Relaxed surfaces of CuInTe2 (I-42d)

Miller indices refer to the conventional cell with roughly a = 6.2 Å, c = 12.3 Å. A slab's termination, or an adsorbate's site, needn't be the most stable one. Unless it was free, the lattice is the bulk crystal's, which may come from another functional.

A (110) slab with H added as an adsorbate (4 Cu, 1 H, 4 In and 8 Te atoms, net moment 0.7 μB), relaxed in RPBE with the first 8 atoms held:
17
Lattice="7.8349 0 0 -2.6408 7.3765 0 0 0 21.4089" pbc="T T F"
Te 0.116 2.837 5.908
Te 2.456 6.328 5.882
In 7.489 0.116 6.651
Cu 2.356 3.906 6.66
Te 3.926 2.564 8.199
Cu 1.518 7.259 8.151
In -1.232 3.653 8.313
Te -1.076 6.532 8.537
Te 2.769 6.516 10.377
Te 0.018 2.574 10.705
In 2.765 3.634 10.655
Cu -2.513 7.261 10.67
Cu 6.251 3.856 12.282
Te -1.285 6.344 12.734
In 1.42 7.27 12.866
Te 4.031 2.803 13.057
H 2.334 6.649 14.221

A (110) slab with H added as an adsorbate (4 Cu, 1 H, 4 In and 8 Te atoms, net moment 1 μB), relaxed in RPBE with the first 8 atoms held:
17
Lattice="7.8349 0 0 -2.6408 7.3765 0 0 0 21.4089" pbc="T T F"
Te 0.116 2.837 5.908
Te 2.456 6.328 5.882
In 7.489 0.116 6.651
Cu 2.356 3.906 6.66
Te 3.926 2.564 8.199
Cu 1.518 7.259 8.151
In -1.232 3.653 8.313
Te -1.076 6.532 8.537
Te 2.713 6.543 10.416
Cu 5.206 7.321 10.541
In 2.76 3.661 10.644
Te 0.018 2.592 10.705
Cu 6.187 3.799 12.263
Te -1.231 6.319 12.556
Te 3.968 2.958 13.137
In 1.648 7.342 13.156
H -2.081 6.722 13.955

A (110) slab with S added as an adsorbate (4 Cu, 4 In, 1 S and 8 Te atoms), relaxed in RPBE with the first 8 atoms held:
17
Lattice="7.8349 0 0 -2.6408 7.3765 0 0 0 21.4089" pbc="T T F"
Te 0.116 2.837 5.908
Te 2.456 6.328 5.882
In 7.489 0.116 6.651
Cu 2.356 3.906 6.66
Te 3.926 2.564 8.199
Cu 1.518 7.259 8.151
In -1.232 3.653 8.313
Te -1.076 6.532 8.537
Te 2.769 6.361 10.291
Cu -2.571 7.245 10.598
In 2.77 3.464 10.712
Te -0.037 2.593 10.758
Cu 6.201 4.001 12.294
In 5.484 0.364 12.756
Te -1.451 6.465 12.818
Te 4.108 2.777 13.177
S 4.493 6.902 14.368

A (110) slab with S added as an adsorbate (4 Cu, 4 In, 1 S and 8 Te atoms), relaxed in RPBE with the first 8 atoms held:
17
Lattice="7.8349 0 0 -2.6408 7.3765 0 0 0 21.4089" pbc="T T F"
Te 0.116 2.837 5.908
Te 2.456 6.328 5.882
In 7.489 0.116 6.651
Cu 2.356 3.906 6.66
Te 3.926 2.564 8.199
Cu 1.518 7.259 8.151
In -1.232 3.653 8.313
Te -1.076 6.532 8.537
Te 2.755 6.505 10.389
Cu -2.554 7.305 10.603
Te 0.056 2.609 10.689
In 2.785 3.61 10.674
In 3.704 0.092 12.512
Cu -1.272 3.667 12.626
S 1.112 0.048 12.652
Te 4.156 2.869 13.11
Te -0.455 5.597 14.104

A (110) slab with S added as an adsorbate (4 Cu, 4 In, 1 S and 8 Te atoms), relaxed in RPBE with the first 8 atoms held:
17
Lattice="7.8349 0 0 -2.6408 7.3765 0 0 0 21.4089" pbc="T T F"
Te 0.116 2.837 5.908
Te 2.456 6.328 5.882
In 7.489 0.116 6.651
Cu 2.356 3.906 6.66
Te 3.926 2.564 8.199
Cu 1.518 7.259 8.151
In -1.232 3.653 8.313
Te -1.076 6.532 8.537
Te 2.837 6.503 10.268
Cu -2.491 7.235 10.638
Te 0.076 2.492 10.683
In 2.71 3.716 11.049
Cu -0.856 4.07 12.623
In 1.212 7.191 12.56
Te -1.58 6.564 12.946
Te 4.572 2.739 13.063
S 1.227 4.678 13.304

A (110) slab (4 Cu, 4 In and 8 Te atoms), relaxed in RPBE with the first 8 atoms held:
16
Lattice="7.8349 0 0 -2.6408 7.3765 0 0 0 21.4089" pbc="T T F"
Te 0.116 2.837 5.908
Te 2.456 6.328 5.882
In 7.489 0.116 6.651
Cu 2.356 3.906 6.66
Te 3.926 2.564 8.199
Cu 1.518 7.259 8.151
In -1.232 3.653 8.313
Te -1.076 6.532 8.537
Te 2.753 6.271 10.235
Cu -2.563 7.271 10.573
In 2.821 3.398 10.742
Te -0.061 2.749 10.822
Cu 6.041 4.226 12.358
In 5.932 0.199 12.696
Te 4.28 2.526 13.142
Te -1.872 6.677 13.071
